Relaxed structures from a DFT study of PH3 adsorbed on W(110), with half a layer of O in threefold hollows (2×1)

They can include metastable forms and reference structures, such as a clean host or a free molecule. Learned potentials proposed many of the starting structures, and made any amorphous part.

A slab (H3O8PW64), relaxed in r2SCAN+rVV10 with the first 32 atoms held:
76
Lattice="10.9511 0 0 -3.6504 10.3248 0 0 0 25" pbc="T T F"
W 0.913 1.291 5
W 3.65 1.291 5
W 6.388 1.291 5
W 9.126 1.291 5
W 0 3.872 5
W 2.738 3.872 5
W 5.476 3.872 5
W 8.213 3.872 5
W -0.913 6.453 5
W 1.825 6.453 5
W 4.563 6.453 5
W 7.301 6.453 5
W -1.825 9.034 5
W 0.913 9.034 5
W 3.65 9.034 5
W 6.388 9.034 5
W 0 0 7.235
W 2.738 0 7.235
W 5.476 0 7.235
W 8.213 0 7.235
W -0.913 2.581 7.235
W 1.825 2.581 7.235
W 4.563 2.581 7.235
W 7.301 2.581 7.235
W -1.825 5.162 7.235
W 0.913 5.162 7.235
W 3.65 5.162 7.235
W 6.388 5.162 7.235
W -2.738 7.744 7.235
W 0 7.744 7.235
W 2.738 7.744 7.235
W 5.476 7.744 7.235
W 0.904 1.303 9.498
W 3.635 1.314 9.452
W 6.379 1.3 9.498
W 9.108 1.301 9.459
W -0.015 3.882 9.503
W 2.718 3.885 9.46
W 5.466 3.88 9.495
W 8.196 3.882 9.462
W -0.933 6.473 9.511
W 1.805 6.462 9.457
W 4.552 6.46 9.493
W 7.287 6.463 9.468
W 0.896 9.046 9.457
W 3.643 9.043 9.495
W 6.384 9.04 9.47
W -1.822 9.053 9.489
W 5.384 0.084 11.654
W 10.857 0.085 11.654
W 1.836 2.554 11.718
W 7.318 2.552 11.716
W 4.462 2.664 11.66
W 9.937 2.662 11.668
W 0.922 5.133 11.717
W 6.39 5.125 11.705
W 3.541 5.244 11.659
W 9.024 5.244 11.679
W 0.009 7.717 11.712
W 5.45 7.712 11.696
W 2.625 7.828 11.659
W -0.901 10.292 11.694
W 4.579 10.298 11.715
W 8.069 7.781 11.769
O 1.339 0.902 12.854
O 6.807 0.903 12.857
O 0.412 3.479 12.863
O 5.893 3.474 12.856
O -0.476 6.055 12.877
O 4.991 6.051 12.861
O 4.074 8.643 12.863
O -1.254 8.714 12.909
P 7.634 7.542 14.205
H 6.551 6.814 14.736
H -2.244 6.976 14.931
H 7.504 8.743 14.939

A slab (H3O8PW64), relaxed in r2SCAN+rVV10 with the first 32 atoms held:
76
Lattice="10.9511 0 0 -3.6504 10.3248 0 0 0 25" pbc="T T F"
W 0.913 1.291 5
W 3.65 1.291 5
W 6.388 1.291 5
W 9.126 1.291 5
W 0 3.872 5
W 2.738 3.872 5
W 5.476 3.872 5
W 8.213 3.872 5
W -0.913 6.453 5
W 1.825 6.453 5
W 4.563 6.453 5
W 7.301 6.453 5
W -1.825 9.034 5
W 0.913 9.034 5
W 3.65 9.034 5
W 6.388 9.034 5
W 0 0 7.235
W 2.738 0 7.235
W 5.476 0 7.235
W 8.213 0 7.235
W -0.913 2.581 7.235
W 1.825 2.581 7.235
W 4.563 2.581 7.235
W 7.301 2.581 7.235
W -1.825 5.162 7.235
W 0.913 5.162 7.235
W 3.65 5.162 7.235
W 6.388 5.162 7.235
W -2.738 7.744 7.235
W 0 7.744 7.235
W 2.738 7.744 7.235
W 5.476 7.744 7.235
W 0.902 1.298 9.495
W 3.633 1.301 9.462
W 6.373 1.301 9.503
W 9.106 1.303 9.46
W -0.011 3.878 9.493
W 2.724 3.882 9.468
W 5.455 3.891 9.511
W 8.193 3.881 9.458
W -0.92 6.462 9.494
W 1.821 6.459 9.47
W 4.566 6.471 9.489
W 7.284 6.465 9.457
W -1.835 9.043 9.498
W 0.895 9.044 9.458
W 3.642 9.047 9.498
W 6.373 9.058 9.452
W 5.374 0.081 11.668
W 10.851 0.083 11.66
W 1.827 2.544 11.705
W 7.31 2.553 11.718
W 4.461 2.663 11.679
W 9.929 2.663 11.659
W 0.887 5.131 11.696
W 6.397 5.136 11.712
W 9.013 5.247 11.658
W 0.016 7.717 11.715
W 5.487 7.712 11.695
W 2.644 7.829 11.654
W 8.122 7.828 11.654
W -0.895 10.296 11.716
W 4.574 10.298 11.718
W 3.506 5.2 11.771
O 1.33 0.893 12.856
O 6.801 0.898 12.862
O 0.429 3.471 12.861
O 5.912 3.475 12.877
O -0.489 6.062 12.862
O 5.134 6.134 12.909
O -1.406 8.646 12.857
O 4.076 8.646 12.854
P 3.071 4.964 14.208
H 1.986 4.241 14.74
H 4.143 4.397 14.934
H 2.944 6.167 14.939

A slab (H3O8PW64), relaxed in r2SCAN+rVV10 with the first 32 atoms held:
76
Lattice="10.9511 0 0 -3.6504 10.3248 0 0 0 25" pbc="T T F"
W 0.913 1.291 5
W 3.65 1.291 5
W 6.388 1.291 5
W 9.126 1.291 5
W 0 3.872 5
W 2.738 3.872 5
W 5.476 3.872 5
W 8.213 3.872 5
W -0.913 6.453 5
W 1.825 6.453 5
W 4.563 6.453 5
W 7.301 6.453 5
W -1.825 9.034 5
W 0.913 9.034 5
W 3.65 9.034 5
W 6.388 9.034 5
W 0 0 7.235
W 2.738 0 7.235
W 5.476 0 7.235
W 8.213 0 7.235
W -0.913 2.581 7.235
W 1.825 2.581 7.235
W 4.563 2.581 7.235
W 7.301 2.581 7.235
W -1.825 5.162 7.235
W 0.913 5.162 7.235
W 3.65 5.162 7.235
W 6.388 5.162 7.235
W -2.738 7.744 7.235
W 0 7.744 7.235
W 2.738 7.744 7.235
W 5.476 7.744 7.235
W 0.902 1.297 9.493
W 3.637 1.301 9.468
W 6.368 1.31 9.511
W 9.105 1.299 9.458
W -0.007 3.88 9.495
W 2.734 3.877 9.47
W 5.479 3.89 9.489
W 8.197 3.884 9.457
W -0.922 6.462 9.497
W 1.808 6.463 9.458
W 4.554 6.465 9.498
W 7.286 6.476 9.452
W -1.835 9.042 9.495
W 0.896 9.044 9.461
W 3.636 9.044 9.503
W 6.368 9.047 9.461
W 5.374 0.081 11.679
W 10.842 0.082 11.659
W 1.8 2.549 11.697
W 7.31 2.554 11.712
W 9.926 2.665 11.659
W 0.929 5.135 11.715
W 6.401 5.13 11.695
W 3.557 5.247 11.654
W 9.035 5.246 11.655
W 0.017 7.714 11.716
W 5.487 7.716 11.718
W 2.636 7.824 11.668
W 8.113 7.826 11.66
W -0.91 10.287 11.704
W 4.573 10.296 11.718
W 4.419 2.619 11.771
O 1.341 0.888 12.861
O 6.825 0.894 12.877
O 0.424 3.481 12.863
O 6.046 3.552 12.909
O -0.493 6.065 12.857
O 4.989 6.064 12.854
O -1.408 8.636 12.856
O 4.063 8.642 12.862
P 3.991 2.37 14.208
H 2.91 1.639 14.74
H 5.066 1.803 14.929
H 3.862 3.569 14.945

A slab (H3O8PW64), relaxed in r2SCAN+rVV10 with the first 32 atoms held:
76
Lattice="10.9511 0 0 -3.6504 10.3248 0 0 0 25" pbc="T T F"
W 0.913 1.291 5
W 3.65 1.291 5
W 6.388 1.291 5
W 9.126 1.291 5
W 0 3.872 5
W 2.738 3.872 5
W 5.476 3.872 5
W 8.213 3.872 5
W -0.913 6.453 5
W 1.825 6.453 5
W 4.563 6.453 5
W 7.301 6.453 5
W -1.825 9.034 5
W 0.913 9.034 5
W 3.65 9.034 5
W 6.388 9.034 5
W 0 0 7.235
W 2.738 0 7.235
W 5.476 0 7.235
W 8.213 0 7.235
W -0.913 2.581 7.235
W 1.825 2.581 7.235
W 4.563 2.581 7.235
W 7.301 2.581 7.235
W -1.825 5.162 7.235
W 0.913 5.162 7.235
W 3.65 5.162 7.235
W 6.388 5.162 7.235
W -2.738 7.744 7.235
W 0 7.744 7.235
W 2.738 7.744 7.235
W 5.476 7.744 7.235
W 0.903 1.3 9.498
W 3.633 1.301 9.46
W 6.378 1.3 9.5
W 9.107 1.302 9.462
W -0.009 3.881 9.5
W 2.721 3.884 9.463
W 5.465 3.883 9.501
W 8.195 3.882 9.46
W -0.921 6.462 9.498
W 1.809 6.464 9.462
W 4.553 6.462 9.502
W 7.283 6.464 9.46
W -1.835 9.043 9.499
W 0.895 9.046 9.46
W 3.641 9.044 9.499
W 6.371 9.047 9.459
W 5.377 0.085 11.665
W 10.853 0.083 11.662
W 1.839 2.554 11.711
W 7.315 2.556 11.719
W 4.464 2.662 11.664
W 9.937 2.662 11.664
W 0.921 5.139 11.713
W 6.406 5.136 11.714
W 3.546 5.24 11.679
W 9.024 5.246 11.662
W 0.016 7.719 11.716
W 5.492 7.72 11.713
W 2.639 7.83 11.658
W 8.117 7.827 11.661
W -0.896 10.299 11.716
W 4.578 10.301 11.718
O 1.335 0.906 12.855
O 6.809 0.906 12.86
O 0.427 3.486 12.856
O 5.895 3.488 12.86
O -0.493 6.07 12.858
O 5.01 6.079 12.857
O 4.074 8.65 12.857
O -1.403 8.65 12.856
H 3.061 4.579 14.182
H 2.93 6.595 14.705
H 1.26 5.377 14.853
P 2.607 5.349 15.303

A slab (H3O8PW64), relaxed in r2SCAN+rVV10 with the first 32 atoms held:
76
Lattice="10.9511 0 0 -3.6504 10.3248 0 0 0 25" pbc="T T F"
W 0.913 1.291 5
W 3.65 1.291 5
W 6.388 1.291 5
W 9.126 1.291 5
W 0 3.872 5
W 2.738 3.872 5
W 5.476 3.872 5
W 8.213 3.872 5
W -0.913 6.453 5
W 1.825 6.453 5
W 4.563 6.453 5
W 7.301 6.453 5
W -1.825 9.034 5
W 0.913 9.034 5
W 3.65 9.034 5
W 6.388 9.034 5
W 0 0 7.235
W 2.738 0 7.235
W 5.476 0 7.235
W 8.213 0 7.235
W -0.913 2.581 7.235
W 1.825 2.581 7.235
W 4.563 2.581 7.235
W 7.301 2.581 7.235
W -1.825 5.162 7.235
W 0.913 5.162 7.235
W 3.65 5.162 7.235
W 6.388 5.162 7.235
W -2.738 7.744 7.235
W 0 7.744 7.235
W 2.738 7.744 7.235
W 5.476 7.744 7.235
W 9.108 1.304 9.446
W 8.195 3.883 9.449
W 7.284 6.469 9.45
W 6.374 9.059 9.449
W 0.906 1.295 9.491
W 3.643 1.295 9.473
W 6.366 1.308 9.511
W -0.002 3.881 9.489
W 2.739 3.88 9.482
W 5.454 3.897 9.524
W -0.924 6.466 9.489
W 1.821 6.461 9.473
W 4.566 6.479 9.491
W -1.835 9.041 9.495
W 0.896 9.045 9.461
W 3.643 9.052 9.494
W 9.923 2.655 11.644
W 9.012 5.249 11.643
W 5.377 0.074 11.684
W 10.842 0.084 11.652
W 1.792 2.531 11.685
W 7.318 2.551 11.704
W 0.866 5.113 11.689
W 6.399 5.135 11.702
W 0.002 7.717 11.712
W 5.486 7.716 11.691
W 2.625 7.831 11.674
W 8.115 7.823 11.654
W -0.899 10.294 11.72
W 4.567 10.292 11.707
W 4.448 2.624 11.782
W 3.523 5.243 11.784
O 1.318 0.875 12.856
O 6.798 0.898 12.863
O 0.389 3.46 12.855
O 6.05 3.498 12.905
O -0.498 6.063 12.853
O 5.139 6.132 12.9
H 2.59 6.349 12.918
O -1.422 8.639 12.853
O 4.1 8.669 12.856
P 3.462 3.729 13.741
H 2.255 3.477 14.422
H 4.377 3.885 14.806

A slab (H3O8PW64), relaxed in rev-vdW-DF2 with the first 32 atoms held:
76
Lattice="10.9873 0 0 -3.6624 10.3589 0 0 0 25.0825" pbc="T T F"
W 0.916 1.295 5.017
W 3.662 1.295 5.017
W 6.409 1.295 5.017
W 9.156 1.295 5.017
W 0 3.885 5.017
W 2.747 3.885 5.017
W 5.494 3.885 5.017
W 8.24 3.885 5.017
W -0.916 6.474 5.017
W 1.831 6.474 5.017
W 4.578 6.474 5.017
W 7.325 6.474 5.017
W -1.831 9.064 5.017
W 0.916 9.064 5.017
W 3.662 9.064 5.017
W 6.409 9.064 5.017
W 0 0 7.259
W 2.747 0 7.259
W 5.494 0 7.259
W 8.24 0 7.259
W -0.916 2.59 7.259
W 1.831 2.59 7.259
W 4.578 2.59 7.259
W 7.325 2.59 7.259
W -1.831 5.179 7.259
W 0.916 5.179 7.259
W 3.662 5.179 7.259
W 6.409 5.179 7.259
W -2.747 7.77 7.259
W 0 7.77 7.259
W 2.747 7.77 7.259
W 5.494 7.77 7.259
W 0.906 1.308 9.527
W 3.646 1.32 9.48
W 6.399 1.304 9.527
W 9.138 1.306 9.487
W -0.016 3.894 9.533
W 2.726 3.899 9.489
W 5.483 3.893 9.524
W 8.222 3.895 9.49
W -0.936 6.494 9.539
W 1.81 6.484 9.486
W 4.566 6.481 9.522
W 7.311 6.486 9.495
W -1.83 9.081 9.518
W 0.898 9.078 9.486
W 3.655 9.072 9.524
W 6.405 9.071 9.498
W 5.398 0.093 11.69
W 10.891 0.091 11.691
W 1.838 2.568 11.749
W 7.337 2.565 11.748
W 4.473 2.681 11.697
W 9.966 2.677 11.705
W 6.407 5.148 11.737
W 0.92 5.156 11.75
W 3.549 5.269 11.696
W 9.05 5.266 11.714
W 0.003 7.746 11.744
W 5.464 7.741 11.728
W 2.629 7.861 11.697
W -0.908 10.333 11.726
W 4.591 10.336 11.747
W 8.092 7.81 11.807
O 1.345 0.91 12.898
O 6.835 0.909 12.901
O 0.418 3.495 12.907
O 5.915 3.491 12.9
O -0.476 6.08 12.921
O 5.008 6.077 12.906
O 4.089 8.676 12.906
O -1.26 8.751 12.951
P 7.669 7.555 14.261
H 6.598 6.791 14.793
H -2.224 7.021 14.998
H 7.492 8.76 14.996

A slab (H3O8PW64), relaxed in vdW-DF2 with the first 32 atoms held:
76
Lattice="11.2424 0 0 -3.7475 10.5994 0 0 0 25.665" pbc="T T F"
W 0.937 1.325 5.133
W 3.747 1.325 5.133
W 6.558 1.325 5.133
W 9.369 1.325 5.133
W 0 3.975 5.133
W 2.811 3.975 5.133
W 5.622 3.975 5.133
W 8.431 3.975 5.133
W -0.937 6.625 5.133
W 1.873 6.625 5.133
W 4.684 6.625 5.133
W 7.495 6.625 5.133
W -1.874 9.274 5.133
W 0.937 9.274 5.133
W 3.747 9.274 5.133
W 6.558 9.274 5.133
W 0 0 7.428
W 2.811 0 7.428
W 5.622 0 7.428
W 8.431 0 7.428
W -0.937 2.65 7.428
W 1.873 2.65 7.428
W 4.684 2.65 7.428
W 7.495 2.65 7.428
W -1.874 5.299 7.428
W 0.937 5.299 7.428
W 3.747 5.299 7.428
W 6.558 5.299 7.428
W -2.811 7.95 7.428
W 0 7.95 7.428
W 2.811 7.95 7.428
W 5.622 7.95 7.428
W 9.351 1.336 9.708
W 3.731 1.351 9.7
W 2.789 3.991 9.711
W 5.613 3.984 9.748
W 8.413 3.985 9.711
W 1.851 6.635 9.708
W 4.675 6.632 9.746
W 7.481 6.639 9.72
W 0.92 9.29 9.707
W 3.741 9.283 9.747
W 6.556 9.282 9.72
W 0.931 1.339 9.752
W 6.55 1.334 9.751
W -0.015 3.985 9.757
W -0.957 6.647 9.765
W -1.872 9.29 9.75
W 5.516 0.097 11.961
W 11.134 0.091 11.964
W 1.898 2.619 12.027
W 7.526 2.615 12.025
W 4.566 2.741 11.97
W 10.188 2.737 11.979
W 0.957 5.267 12.027
W 6.57 5.255 12.014
W 3.62 5.389 11.971
W 9.247 5.385 11.983
W 0.022 7.918 12.02
W 5.605 7.908 12.001
W 2.678 8.041 11.969
W -0.908 10.568 12.004
W 4.716 10.566 12.023
W 8.26 7.983 12.103
O 1.379 0.92 13.178
O 6.998 0.917 13.18
O 0.429 3.565 13.186
O 6.054 3.558 13.179
O -0.488 6.211 13.199
O 5.128 6.206 13.187
O 4.187 8.864 13.183
O -1.274 8.953 13.23
P 7.91 7.741 14.673
H 6.846 7.004 15.237
H -2.236 7.187 15.372
H 7.779 8.948 15.398

A slab (H3O8PW64), relaxed in RPBE with the first 32 atoms held:
76
Lattice="11.0749 0 0 -3.6916 10.4415 0 0 0 25.2825" pbc="T T F"
W 0.923 1.306 5.056
W 3.691 1.306 5.056
W 6.46 1.306 5.056
W 9.229 1.306 5.056
W 0 3.916 5.056
W 2.769 3.916 5.056
W 5.538 3.916 5.056
W 8.306 3.916 5.056
W -0.923 6.526 5.056
W 1.846 6.526 5.056
W 4.615 6.526 5.056
W 7.383 6.526 5.056
W -1.846 9.136 5.056
W 0.923 9.136 5.056
W 3.691 9.136 5.056
W 6.46 9.136 5.056
W 0 0 7.317
W 2.769 0 7.317
W 5.538 0 7.317
W 8.306 0 7.317
W -0.923 2.61 7.317
W 1.846 2.61 7.317
W 4.615 2.61 7.317
W 7.384 2.61 7.317
W -1.846 5.22 7.317
W 0.923 5.22 7.317
W 3.691 5.22 7.317
W 6.46 5.22 7.317
W -2.769 7.831 7.317
W 0 7.831 7.317
W 2.769 7.831 7.317
W 5.538 7.831 7.317
W 0.914 1.318 9.604
W 3.675 1.33 9.557
W 6.451 1.315 9.603
W 9.211 1.316 9.565
W -0.016 3.925 9.609
W 2.747 3.929 9.565
W 5.527 3.924 9.6
W 8.288 3.927 9.569
W -0.945 6.546 9.618
W 1.824 6.536 9.562
W 4.603 6.533 9.598
W 7.369 6.539 9.577
W 3.684 9.145 9.6
W 6.457 9.143 9.579
W -1.845 9.152 9.6
W 0.905 9.151 9.562
W 5.445 0.094 11.778
W 10.981 0.091 11.781
W 1.853 2.584 11.842
W 7.397 2.583 11.841
W 4.511 2.701 11.785
W 10.048 2.698 11.794
W 0.928 5.193 11.841
W 6.457 5.184 11.833
W 3.579 5.308 11.782
W 9.124 5.311 11.805
W 0.007 7.807 11.837
W 5.507 7.797 11.825
W 2.652 7.923 11.782
W -0.913 10.412 11.821
W 4.628 10.415 11.839
W 8.155 7.869 11.92
O 1.364 0.912 13.003
O 6.895 0.908 13.005
O 0.426 3.515 13.011
O 5.967 3.508 13.005
O -0.467 6.121 13.024
O 5.046 6.112 13.01
O 4.125 8.737 13.009
O -1.244 8.822 13.062
P 7.73 7.636 14.406
H 6.655 6.887 14.949
H -2.269 7.091 15.162
H 7.564 8.837 15.151

A slab (H3O8PW64), relaxed in rev-vdW-DF2 with the first 32 atoms held:
76
Lattice="10.9873 0 0 -3.6624 10.3589 0 0 0 25.0825" pbc="T T F"
W 0.916 1.295 5.017
W 3.662 1.295 5.017
W 6.409 1.295 5.017
W 9.156 1.295 5.017
W 0 3.885 5.017
W 2.747 3.885 5.017
W 5.494 3.885 5.017
W 8.24 3.885 5.017
W -0.916 6.474 5.017
W 1.831 6.474 5.017
W 4.578 6.474 5.017
W 7.325 6.474 5.017
W -1.831 9.064 5.017
W 0.916 9.064 5.017
W 3.662 9.064 5.017
W 6.409 9.064 5.017
W 0 0 7.259
W 2.747 0 7.259
W 5.494 0 7.259
W 8.24 0 7.259
W -0.916 2.59 7.259
W 1.831 2.59 7.259
W 4.578 2.59 7.259
W 7.325 2.59 7.259
W -1.831 5.179 7.259
W 0.916 5.179 7.259
W 3.662 5.179 7.259
W 6.409 5.179 7.259
W -2.747 7.77 7.259
W 0 7.77 7.259
W 2.747 7.77 7.259
W 5.494 7.77 7.259
W 0.909 1.298 9.522
W 3.649 1.303 9.493
W 6.392 1.309 9.53
W 9.145 1.32 9.474
W -0.008 3.89 9.512
W 2.737 3.892 9.502
W 5.468 3.899 9.542
W 8.22 3.895 9.476
W -0.922 6.485 9.52
W 1.826 6.485 9.505
W 7.302 6.489 9.482
W -1.839 9.074 9.527
W 0.909 9.071 9.498
W 3.669 9.093 9.508
W 6.392 9.085 9.48
W 4.56 6.498 9.551
W 5.395 0.081 11.711
W 10.893 0.096 11.686
W 1.812 2.557 11.74
W 7.331 2.566 11.736
W 4.481 2.675 11.739
W 9.96 2.686 11.681
W 0.851 5.134 11.704
W 6.415 5.156 11.737
W 9.03 5.261 11.688
W -0.012 7.745 11.748
W 5.491 7.738 11.736
W 8.128 7.862 11.689
W 4.585 10.331 11.721
W 3.528 5.241 11.829
W 2.622 7.854 11.767
W -0.898 10.331 11.756
O 1.338 0.881 12.907
O 6.834 0.907 12.893
O 0.419 3.476 12.906
O 5.976 3.488 12.919
H 3.366 3.589 12.94
O -0.535 6.082 12.894
O -1.424 8.671 12.901
O 4.19 8.75 12.927
O 5.161 6.113 12.963
P 2.505 6.425 13.775
H 1.333 6.063 14.488
H 3.447 6.589 14.831

A slab (H3O8PW64), relaxed in vdW-DF2 with the first 32 atoms held:
76
Lattice="11.2424 0 0 -3.7475 10.5994 0 0 0 25.665" pbc="T T F"
W 0.937 1.325 5.133
W 3.747 1.325 5.133
W 6.558 1.325 5.133
W 9.369 1.325 5.133
W 0 3.975 5.133
W 2.811 3.975 5.133
W 5.622 3.975 5.133
W 8.431 3.975 5.133
W -0.937 6.625 5.133
W 1.873 6.625 5.133
W 4.684 6.625 5.133
W 7.495 6.625 5.133
W -1.874 9.274 5.133
W 0.937 9.274 5.133
W 3.747 9.274 5.133
W 6.558 9.274 5.133
W 0 0 7.428
W 2.811 0 7.428
W 5.622 0 7.428
W 8.431 0 7.428
W -0.937 2.65 7.428
W 1.873 2.65 7.428
W 4.684 2.65 7.428
W 7.495 2.65 7.428
W -1.874 5.299 7.428
W 0.937 5.299 7.428
W 3.747 5.299 7.428
W 6.558 5.299 7.428
W -2.811 7.95 7.428
W 0 7.95 7.428
W 2.811 7.95 7.428
W 5.622 7.95 7.428
W 0.934 1.329 9.747
W 3.738 1.331 9.718
W 9.358 1.351 9.691
W -0.006 3.982 9.732
W 2.805 3.981 9.722
W 8.409 3.986 9.695
W -0.942 6.636 9.74
W 1.875 6.637 9.731
W 7.473 6.64 9.701
W 0.932 9.281 9.721
W 3.756 9.305 9.737
W 6.542 9.299 9.698
W 6.54 1.341 9.757
W 5.592 3.992 9.776
W 4.668 6.652 9.784
W -1.878 9.284 9.75
W 10.174 2.738 11.95
W 5.515 0.078 11.986
W 11.134 0.089 11.957
W 1.859 2.594 11.998
W 7.525 2.617 12.009
W 4.573 2.761 12.039
W 0.884 5.232 11.968
W 6.587 5.274 12.016
W 9.231 5.38 11.956
W 0.006 7.911 12.02
W 5.642 7.915 12.01
W 8.312 8.046 11.956
W -0.893 10.564 12.034
W 4.712 10.566 11.996
W 3.582 5.336 12.136
W 2.667 8.025 12.061
O 1.366 0.89 13.177
O 6.988 0.915 13.171
O 0.429 3.533 13.174
O 6.157 3.561 13.203
O -0.532 6.203 13.167
O 5.315 6.27 13.246
O -1.451 8.858 13.175
O 4.301 8.957 13.205
H 3.69 3.822 13.328
P 2.624 6.588 14.146
H 1.459 6.245 14.86
H 3.565 6.771 15.185

A slab (H3O8PW64), relaxed in RPBE with the first 32 atoms held:
76
Lattice="11.0749 0 0 -3.6916 10.4415 0 0 0 25.2825" pbc="T T F"
W 0.923 1.306 5.056
W 3.691 1.306 5.056
W 6.46 1.306 5.056
W 9.229 1.306 5.056
W 0 3.916 5.056
W 2.769 3.916 5.056
W 5.538 3.916 5.056
W 8.306 3.916 5.056
W -0.923 6.526 5.056
W 1.846 6.526 5.056
W 4.615 6.526 5.056
W 7.383 6.526 5.056
W -1.846 9.136 5.056
W 0.923 9.136 5.056
W 3.691 9.136 5.056
W 6.46 9.136 5.056
W 0 0 7.317
W 2.769 0 7.317
W 5.538 0 7.317
W 8.306 0 7.317
W -0.923 2.61 7.317
W 1.846 2.61 7.317
W 4.615 2.61 7.317
W 7.384 2.61 7.317
W -1.846 5.22 7.317
W 0.923 5.22 7.317
W 3.691 5.22 7.317
W 6.46 5.22 7.317
W -2.769 7.831 7.317
W 0 7.831 7.317
W 2.769 7.831 7.317
W 5.538 7.831 7.317
W 0.917 1.309 9.599
W 3.678 1.313 9.571
W 6.444 1.32 9.606
W 9.218 1.33 9.55
W -0.008 3.922 9.588
W 2.759 3.923 9.581
W 5.511 3.931 9.621
W 8.284 3.926 9.552
W -0.928 6.537 9.596
W 1.841 6.536 9.586
W 7.361 6.541 9.559
W 4.597 6.55 9.631
W -1.852 9.146 9.604
W 0.918 9.142 9.577
W 3.699 9.165 9.587
W 6.443 9.158 9.556
W 5.442 0.081 11.799
W 10.984 0.096 11.773
W 1.826 2.571 11.833
W 7.39 2.583 11.829
W 4.517 2.699 11.831
W 10.041 2.706 11.767
W 0.857 5.17 11.8
W 6.47 5.196 11.831
W 9.104 5.3 11.773
W -0.01 7.802 11.844
W 5.54 7.8 11.829
W 8.198 7.926 11.775
W -0.902 10.409 11.85
W 4.624 10.411 11.814
W 3.555 5.284 11.931
W 2.647 7.908 11.866
O 1.354 0.877 13.012
O 6.892 0.907 12.996
O 0.426 3.49 13.009
O 6.033 3.509 13.024
H 3.409 3.624 13.031
O -0.541 6.119 12.996
O -1.429 8.731 13.005
O 4.241 8.822 13.034
O 5.229 6.164 13.072
P 2.541 6.478 13.892
H 1.374 6.124 14.615
H 3.47 6.65 14.958
